Relaxed structures from a DFT study of perovskite CaTiO3; (111) film at +2% biaxial strain

They can include metastable forms, forms that only their symmetry keeps from distorting, and reference structures, such as a clean host or a free molecule. Many lattices were held, and may come from another functional. Learned potentials proposed many of the starting structures, and made any amorphous part.

A crystal, started in the perovskite structure (CaTiO3), relaxed in PBEsol while clamped as a (111) film:
{"group": "Pc", "cell": {"a": 5.335, "b": 5.487, "c": 9.236, "beta": 123.52}, "sites": [["Ca", "2a", 0.5194, 0.2029, 0.0054], ["Ca", "2a", 0.9916, 0.2948, 0.5005], ["O", "2a", 0.0721, 0.2699, 0.9956], ["O", "2a", 0.4161, 0.229, 0.4969], ["O", "2a", 0.4936, 0.4598, 0.7892], ["O", "2a", 0.577, 0.0417, 0.2883], ["O", "2a", 0.9134, 0.4598, 0.2069], ["O", "2a", 0.9916, 0.0396, 0.7044], ["Ti", "2a", 0.2633, 0.2567, 0.259], ["Ti", "2a", 0.7679, 0.2473, 0.7568]]}

A crystal, started in the perovskite structure (CaTiO3), relaxed in r2SCAN+rVV10 while clamped as a (111) film:
{"group": "Pc", "cell": {"a": 5.347, "b": 5.494, "c": 9.249, "beta": 123.56}, "sites": [["Ca", "2a", 0.518, 0.2048, 0.0049], ["Ca", "2a", 0.9923, 0.293, 0.5004], ["O", "2a", 0.0707, 0.2689, 0.996], ["O", "2a", 0.4187, 0.23, 0.4972], ["O", "2a", 0.4929, 0.46, 0.7882], ["O", "2a", 0.5765, 0.0415, 0.2876], ["O", "2a", 0.9151, 0.4601, 0.2084], ["O", "2a", 0.9935, 0.0396, 0.7062], ["Ti", "2a", 0.2622, 0.256, 0.2581], ["Ti", "2a", 0.7662, 0.2476, 0.7561]]}

A crystal, started in the perovskite structure (CaTiO3), relaxed in LDA while clamped as a (111) film:
{"group": "Pc", "cell": {"a": 5.281, "b": 5.434, "c": 9.121, "beta": 123.44}, "sites": [["Ca", "2a", 0.5168, 0.2018, 0.0041], ["Ca", "2a", 0.9885, 0.2974, 0.4988], ["O", "2a", 0.0766, 0.271, 0.9975], ["O", "2a", 0.4185, 0.2284, 0.4992], ["O", "2a", 0.4971, 0.4588, 0.7915], ["O", "2a", 0.5823, 0.0426, 0.2904], ["O", "2a", 0.914, 0.4578, 0.2074], ["O", "2a", 0.9965, 0.0406, 0.7052], ["Ti", "2a", 0.2563, 0.2539, 0.2549], ["Ti", "2a", 0.7595, 0.2478, 0.754]]}
